Relaxed point defects in SnPb7Te8 (P-1)

Each is one defect in a periodic cell, named by the atoms that it adds and removes. Nearby atoms may have rearranged, and its site needn't be the most stable one. Unless it was free, the lattice is the bulk crystal's, which may come from another functional.

One Pb vacancy (Pb27Sn4Te32), relaxed in r2SCAN+rVV10:
63
Lattice="9.2472 -7.8136 0.0023 -1.3189 -8.2589 8.7534 -3.9598 -23.4345 0.0027" pbc="T T T"
Sn -3.92 -23.406 0.037
Sn 1.31 -7.812 0.004
Sn 3.86 -23.396 0.064
Te 3.938 -12.791 0.545
Te -2.64 -20.622 0.575
Te 5.253 -20.611 0.553
Te 2.629 -4.978 0.553
Pb -0.017 -25.429 1.109
Pb -1.315 -17.691 1.091
Pb 6.592 -17.598 1.091
Pb 5.288 -9.858 1.116
Te 2.692 -30.392 1.599
Te 1.399 -22.587 1.587
Te 0.029 -14.763 1.607
Te 7.964 -14.76 1.614
Pb 3.996 -27.487 2.215
Pb 2.607 -19.627 2.171
Pb 1.312 -11.854 2.192
Pb 0.045 -3.863 2.211
Te -2.633 -24.475 2.678
Te 5.247 -24.533 2.683
Te 3.95 -16.734 2.705
Te 2.616 -8.907 2.679
Pb 0.024 -29.472 3.314
Pb 6.631 -21.671 3.278
Pb 5.308 -13.848 3.293
Te 1.316 -26.562 3.826
Te -0.04 -18.794 3.826
Te -1.336 -10.942 3.834
Te 6.595 -10.937 3.837
Pb 1.27 -15.989 4.344
Pb 3.997 -31.468 4.394
Pb 2.617 -23.641 4.367
Pb -0.005 -8.014 4.368
Te -2.607 -28.571 4.917
Te 5.316 -28.568 4.922
Te 3.974 -20.748 4.921
Te 2.652 -12.937 4.919
Pb -2.642 -17.891 5.43
Pb 5.241 -17.817 5.448
Pb -1.372 -25.607 5.454
Pb 3.96 -10.07 5.46
Te 1.357 -30.597 6.081
Te 0.041 -22.795 6.11
Te -1.304 -14.967 6.071
Te 6.631 -14.971 6.076
Pb 2.755 -27.705 6.495
Pb 1.3 -19.864 6.528
Pb 0.007 -12.054 6.56
Pb 4.028 -35.525 6.707
Te -3.983 -24.75 7.134
Te 3.916 -24.726 7.144
Te 1.279 -9.11 7.145
Te 2.593 -16.941 7.151
Pb -2.643 -21.874 7.641
Pb -1.324 -29.65 7.686
Pb 5.308 -21.842 7.665
Pb 3.957 -14.051 7.662
Te 1.346 -34.535 8.216
Te 0.007 -26.699 8.204
Te -1.311 -18.915 8.209
Te 6.636 -18.898 8.211
Sn 1.28 -23.861 8.641
